Relaxed surfaces of Pd3Cu (P-3m1)

Miller indices refer to the conventional cell with roughly a = 5.5 Å, c = 6.6 Å. A slab's termination, or an adsorbate's site, needn't be the most stable one. Unless it was free, the lattice is the bulk crystal's, which may come from another functional.

A (0001) slab (6 Cu and 18 Pd atoms), relaxed in RPBE:
24
Lattice="5.5553 0 0 -2.7776 4.811 0 0 0 25.4294" pbc="T T F"
Pd 1.399 0.808 7.151
Pd 4.156 0.808 7.151
Pd 0 3.207 7.21
Pd 2.778 3.195 7.151
Cu 2.778 0.004 9.348
Cu 1.392 2.404 9.348
Cu 4.163 2.404 9.348
Pd 0 0 9.356
Pd 0 1.615 11.544
Pd 2.778 1.604 11.523
Pd -1.379 4.003 11.544
Pd 1.379 4.003 11.544
Pd 1.399 0.808 13.885
Pd 4.156 0.808 13.885
Pd 0 3.207 13.906
Pd 2.778 3.196 13.885
Pd 0 0 16.074
Cu -1.386 2.407 16.082
Cu 1.386 2.407 16.082
Cu 0 4.807 16.082
Pd 2.778 1.604 18.219
Pd 0 1.616 18.278
Pd -1.378 4.003 18.278
Pd 1.378 4.003 18.278

A (0001) slab with O added as an adsorbate (18 Cu, 1 O and 54 Pd atoms), relaxed in RPBE with the first 36 atoms held:
73
Lattice="0 9.622 0 -8.3329 4.811 0 0 0 25.4294" pbc="T T F"
Pd -1.399 0.808 5.901
Pd -2.778 3.195 5.901
Pd -6.934 5.619 5.901
Pd -4.177 5.619 5.901
Pd -1.378 5.619 5.901
Pd -5.555 8.006 5.901
Pd 0 8.006 5.901
Pd -6.955 10.43 5.901
Pd -4.156 10.43 5.901
Pd -5.555 3.207 5.96
Pd 0 3.207 5.96
Pd -2.778 8.018 5.96
Pd 0 0 8.106
Cu -4.163 2.404 8.098
Cu -1.392 2.404 8.098
Cu -5.555 4.815 8.098
Pd -2.778 4.811 8.106
Cu 0 4.815 8.098
Cu -6.941 7.215 8.098
Cu -4.17 7.215 8.098
Cu -1.386 7.215 8.098
Pd -5.555 9.622 8.106
Cu -2.778 9.626 8.098
Cu -6.947 12.026 8.098
Pd -2.778 1.604 10.273
Pd 0 1.615 10.294
Pd -6.934 4.003 10.294
Pd -4.176 4.003 10.294
Pd -1.379 4.003 10.294
Pd -5.555 6.415 10.273
Pd -2.778 6.426 10.294
Pd 0 6.415 10.273
Pd -6.954 8.814 10.294
Pd -4.156 8.814 10.294
Pd -1.399 8.814 10.294
Pd -5.555 11.237 10.294
Pd -1.396 0.806 12.642
Pd -2.777 3.197 12.65
Pd -6.936 5.619 12.65
Pd -4.175 5.619 12.65
Pd -1.382 5.617 12.642
Pd -5.555 8.011 12.642
Pd -0.001 8.008 12.65
Pd -6.953 10.428 12.65
Pd -4.157 10.428 12.65
Pd -5.555 3.207 12.665
Pd 0 3.207 12.655
Pd -2.778 8.018 12.655
Cu -4.159 2.401 14.847
Cu -1.374 2.407 14.841
Cu -5.555 4.82 14.847
Cu -0.006 4.797 14.841
Cu -6.953 7.229 14.841
Cu -4.157 7.229 14.841
Cu -1.404 7.218 14.841
Cu -2.772 9.608 14.841
Cu -6.952 12.023 14.847
Pd -8.325 4.806 14.868
Pd -2.786 4.806 14.868
Pd -5.555 9.631 14.868
Pd -2.743 1.584 16.977
Pd -0.034 6.395 16.977
Pd -5.555 6.455 16.977
Pd -6.969 4.023 17.091
Pd -4.142 4.023 17.091
Pd -1.376 3.992 17.051
Pd -8.325 6.435 17.051
Pd -2.786 6.435 17.051
Pd -6.965 8.817 17.051
Pd -4.145 8.817 17.051
Pd -1.402 8.803 17.051
Pd -5.555 11.198 17.091
O -5.555 3.207 18.286

A (0001) slab with O added as an adsorbate (18 Cu, 1 O and 54 Pd atoms), relaxed in RPBE with the first 36 atoms held:
73
Lattice="0 9.622 0 -8.3329 4.811 0 0 0 25.4294" pbc="T T F"
Pd -1.399 0.808 5.901
Pd -2.778 3.195 5.901
Pd -6.934 5.619 5.901
Pd -4.177 5.619 5.901
Pd -1.378 5.619 5.901
Pd -5.555 8.006 5.901
Pd 0 8.006 5.901
Pd -6.955 10.43 5.901
Pd -4.156 10.43 5.901
Pd -5.555 3.207 5.96
Pd 0 3.207 5.96
Pd -2.778 8.018 5.96
Pd 0 0 8.106
Cu -4.163 2.404 8.098
Cu -1.392 2.404 8.098
Cu -5.555 4.815 8.098
Pd -2.778 4.811 8.106
Cu 0 4.815 8.098
Cu -6.941 7.215 8.098
Cu -4.17 7.215 8.098
Cu -1.386 7.215 8.098
Pd -5.555 9.622 8.106
Cu -2.778 9.626 8.098
Cu -6.947 12.026 8.098
Pd -2.778 1.604 10.273
Pd 0 1.615 10.294
Pd -6.934 4.003 10.294
Pd -4.176 4.003 10.294
Pd -1.379 4.003 10.294
Pd -5.555 6.415 10.273
Pd -2.778 6.426 10.294
Pd 0 6.415 10.273
Pd -6.954 8.814 10.294
Pd -4.156 8.814 10.294
Pd -1.399 8.814 10.294
Pd -5.555 11.237 10.294
Pd -1.401 0.809 12.636
Pd -2.778 3.196 12.646
Pd -6.929 5.618 12.627
Pd -4.173 5.622 12.636
Pd -1.383 5.614 12.635
Pd -5.553 8.012 12.635
Pd -6.955 10.425 12.636
Pd -4.157 10.43 12.646
Pd -8.33 12.814 12.627
Pd -5.552 3.205 12.661
Pd -0.005 3.202 12.657
Pd -2.776 8.025 12.657
Cu -4.16 2.402 14.85
Pd -8.328 4.808 14.809
Cu -5.548 4.801 14.835
Pd -2.801 4.811 14.846
Cu -6.942 7.219 14.824
Cu -4.157 7.221 14.823
Cu -1.39 7.213 14.824
Cu -8.332 9.612 14.823
Pd -5.567 9.642 14.846
Cu -6.931 12.026 14.835
Cu -1.405 2.388 14.858
Cu -2.771 9.644 14.858
Pd -6.943 4.009 17.012
Pd -1.331 4.015 17.014
Pd -8.317 6.418 17.017
Pd -5.538 6.398 16.955
Pd -2.745 6.43 17.031
Pd -6.941 8.784 17.031
Pd -4.142 8.768 17.014
Pd -1.383 8.805 17.017
Pd -8.31 11.219 16.955
Pd -2.72 1.57 17.139
Pd -4.141 4.054 17.118
Pd -5.582 11.181 17.118
O -4.178 2.412 18.27

A (0001) slab with OH added as an adsorbate (18 Cu, 1 H, 1 O and 54 Pd atoms), relaxed in RPBE with the first 36 atoms held:
74
Lattice="0 9.622 0 -8.3329 4.811 0 0 0 25.4294" pbc="T T F"
Pd -1.399 0.808 5.901
Pd -2.778 3.195 5.901
Pd -6.934 5.619 5.901
Pd -4.177 5.619 5.901
Pd -1.378 5.619 5.901
Pd -5.555 8.006 5.901
Pd 0 8.006 5.901
Pd -6.955 10.43 5.901
Pd -4.156 10.43 5.901
Pd -5.555 3.207 5.96
Pd 0 3.207 5.96
Pd -2.778 8.018 5.96
Pd 0 0 8.106
Cu -4.163 2.404 8.098
Cu -1.392 2.404 8.098
Cu -5.555 4.815 8.098
Pd -2.778 4.811 8.106
Cu 0 4.815 8.098
Cu -6.941 7.215 8.098
Cu -4.17 7.215 8.098
Cu -1.386 7.215 8.098
Pd -5.555 9.622 8.106
Cu -2.778 9.626 8.098
Cu -6.947 12.026 8.098
Pd -2.778 1.604 10.273
Pd 0 1.615 10.294
Pd -6.934 4.003 10.294
Pd -4.176 4.003 10.294
Pd -1.379 4.003 10.294
Pd -5.555 6.415 10.273
Pd -2.778 6.426 10.294
Pd 0 6.415 10.273
Pd -6.954 8.814 10.294
Pd -4.156 8.814 10.294
Pd -1.399 8.814 10.294
Pd -5.555 11.237 10.294
Pd -1.401 0.809 12.622
Pd -2.782 3.199 12.645
Pd -6.93 5.625 12.629
Pd -4.172 5.623 12.645
Pd -1.387 5.608 12.647
Pd -5.55 8.02 12.647
Pd -0.003 8 12.629
Pd -6.955 10.425 12.645
Pd -4.161 10.432 12.645
Pd -5.561 3.211 12.659
Pd -8.331 8.017 12.653
Pd -2.775 8.018 12.653
Pd -0.005 0.003 14.802
Cu -4.179 2.413 14.842
Cu -1.372 2.412 14.82
Cu -5.543 4.813 14.835
Cu 0 4.798 14.836
Cu -6.929 7.226 14.833
Cu -4.155 7.223 14.836
Cu -1.389 7.2 14.833
Cu -2.775 9.605 14.82
Cu -6.939 12.017 14.835
Pd -2.809 4.795 14.871
Pd -5.557 9.658 14.871
Pd -2.714 1.568 16.933
Pd -6.945 4.011 16.974
Pd -1.333 3.99 17.026
Pd -8.3 6.417 17.011
Pd -5.529 6.407 16.974
Pd -2.748 6.417 17.04
Pd -6.931 8.795 17.04
Pd -4.121 8.783 17.026
Pd -1.373 8.792 17.011
Pd -8.312 11.208 16.974
Pd -4.119 3.99 17.092
Pd -5.514 11.196 17.092
O -4.901 2.83 18.74
H -5.667 3.273 19.152

A (0001) slab with OH added as an adsorbate (18 Cu, 1 H, 1 O and 54 Pd atoms), relaxed in RPBE with the first 36 atoms held:
74
Lattice="0 9.622 0 -8.3329 4.811 0 0 0 25.4294" pbc="T T F"
Pd -1.399 0.808 5.901
Pd -2.778 3.195 5.901
Pd -6.934 5.619 5.901
Pd -4.177 5.619 5.901
Pd -1.378 5.619 5.901
Pd -5.555 8.006 5.901
Pd 0 8.006 5.901
Pd -6.955 10.43 5.901
Pd -4.156 10.43 5.901
Pd -5.555 3.207 5.96
Pd 0 3.207 5.96
Pd -2.778 8.018 5.96
Pd 0 0 8.106
Cu -4.163 2.404 8.098
Cu -1.392 2.404 8.098
Cu -5.555 4.815 8.098
Pd -2.778 4.811 8.106
Cu 0 4.815 8.098
Cu -6.941 7.215 8.098
Cu -4.17 7.215 8.098
Cu -1.386 7.215 8.098
Pd -5.555 9.622 8.106
Cu -2.778 9.626 8.098
Cu -6.947 12.026 8.098
Pd -2.778 1.604 10.273
Pd 0 1.615 10.294
Pd -6.934 4.003 10.294
Pd -4.176 4.003 10.294
Pd -1.379 4.003 10.294
Pd -5.555 6.415 10.273
Pd -2.778 6.426 10.294
Pd 0 6.415 10.273
Pd -6.954 8.814 10.294
Pd -4.156 8.814 10.294
Pd -1.399 8.814 10.294
Pd -5.555 11.237 10.294
Pd -1.39 0.803 12.64
Pd -2.776 3.194 12.638
Pd -6.934 5.621 12.638
Pd -4.177 5.621 12.638
Pd -1.387 5.614 12.64
Pd -5.555 8.016 12.64
Pd -0.002 8.005 12.638
Pd -6.956 10.429 12.638
Pd -4.154 10.429 12.638
Pd -5.555 3.207 12.655
Pd 0 3.207 12.65
Pd -2.778 8.018 12.65
Cu -4.169 2.407 14.832
Cu -1.38 2.407 14.826
Pd -8.317 4.802 14.849
Cu -5.555 4.808 14.832
Pd -2.794 4.802 14.849
Cu -0.003 4.803 14.826
Cu -6.95 7.223 14.826
Cu -4.161 7.223 14.826
Cu -1.397 7.218 14.826
Pd -5.555 9.641 14.849
Cu -2.775 9.614 14.826
Cu -6.942 12.029 14.832
Pd -2.76 1.593 16.955
Pd -0.007 1.631 17.023
Pd -6.986 4.034 17.038
Pd -4.124 4.034 17.038
Pd -1.362 4.002 17.023
Pd -5.555 6.436 16.955
Pd -2.77 6.442 17.023
Pd -0.018 6.404 16.955
Pd -6.964 8.801 17.023
Pd -4.147 8.801 17.023
Pd -1.416 8.813 17.023
Pd -5.555 11.177 17.038
O -5.555 3.207 18.501
H -5.555 3.207 19.472
